Relaxed structures from a DFT study of the aqueous cleavage of the Ga-As bond of Ga(OH)2(H2O)-AsH2 (a cluster model of GaAs) by acid hydrolysis with H3O⁺; 3 further explicit waters, hydrolysis

They can include metastable forms and fragments. Learned potentials proposed many of the starting structures.

The reactants' complex (1 As, 1 Ga, 15 H and 7 O atoms, charge +1, singlet), relaxed in B3LYP-D4 in a continuum of water:
24
pbc="F F F"
O 1.837 -0.769 0.307
Ga 0.54 -0.32 1.553
O -1.056 -0.97 0.624
O 0.332 1.633 1.172
As 0.501 -0.675 3.939
O -2.64 0.971 -0.156
O -0.688 -2.095 -1.715
O 1.124 -0.098 -2.15
O -0.35 1.996 -1.318
H 2.735 -0.669 0.656
H -0.885 -1.471 -0.239
H 0.08 1.861 0.218
H -0.29 2.1 1.755
H 2.015 -0.508 4.043
H 0.604 -2.188 3.759
H -1.719 -0.247 0.38
H -3.336 0.676 -0.763
H -1.974 1.427 -0.719
H -0.256 -2.963 -1.701
H -0.007 -1.468 -2.061
H 1.54 -0.316 -1.266
H 1.845 -0.047 -2.795
H -0.158 2.838 -1.757
H 0.204 1.302 -1.767

The products' complex (1 As, 1 Ga, 15 H and 7 O atoms, charge +1, singlet), relaxed in B3LYP-D4 in a continuum of water:
24
pbc="F F F"
O 1.812 -1.246 1.155
Ga 1.451 0.157 0.043
O 2.805 1.199 -0.564
O 0.389 -0.402 -1.485
As -0.358 3.317 -1.486
O -1.762 -0.208 2.019
O 0.135 1.164 1.018
O -1.278 -2.259 -1.022
O -0.495 -2.551 1.55
H 2.566 -1.777 0.856
H 2.468 1.91 -1.132
H 0.895 -0.615 -2.288
H -0.305 -1.158 -1.33
H 0.921 3.239 -2.307
H -0.523 4.818 -1.667
H -1.89 -0.016 2.961
H -1.394 -1.128 1.978
H 0.429 -2.185 1.47
H -0.655 0.639 1.431
H -0.226 1.904 0.474
H -1.092 -2.482 -0.074
H -2.19 -1.93 -1.04
H -1.262 2.955 -2.655
H -0.443 -3.348 2.098

An intermediate (1 As, 1 Ga, 15 H and 7 O atoms, charge +1, singlet), relaxed in B3LYP-D4 in a continuum of water:
24
pbc="F F F"
O -1.299 1.194 -1.832
Ga -0.947 0.233 -0.304
O 1.164 -2.149 1.579
O 0.615 -0.859 -0.603
As -2.669 -1.414 0.318
O 2.567 0.576 -1.525
O -0.467 1.331 1.097
O 0.96 2.384 -2.728
O 0.102 -0.263 3.204
H -1.726 0.662 -2.522
H -0.111 0.395 2.489
H 0.842 -1.499 2.26
H 1.419 -0.344 -0.956
H -3.897 -0.816 0.927
H -3.189 -2.244 -0.813
H 2.112 -2.258 1.752
H 2.06 1.286 -2.005
H -2.213 -2.416 1.331
H -1.141 2.001 1.286
H 3.099 0.132 -2.203
H 0.992 3.268 -2.331
H 0.095 1.996 -2.428
H 0.897 -1.383 0.223
H 0.736 0.184 3.785
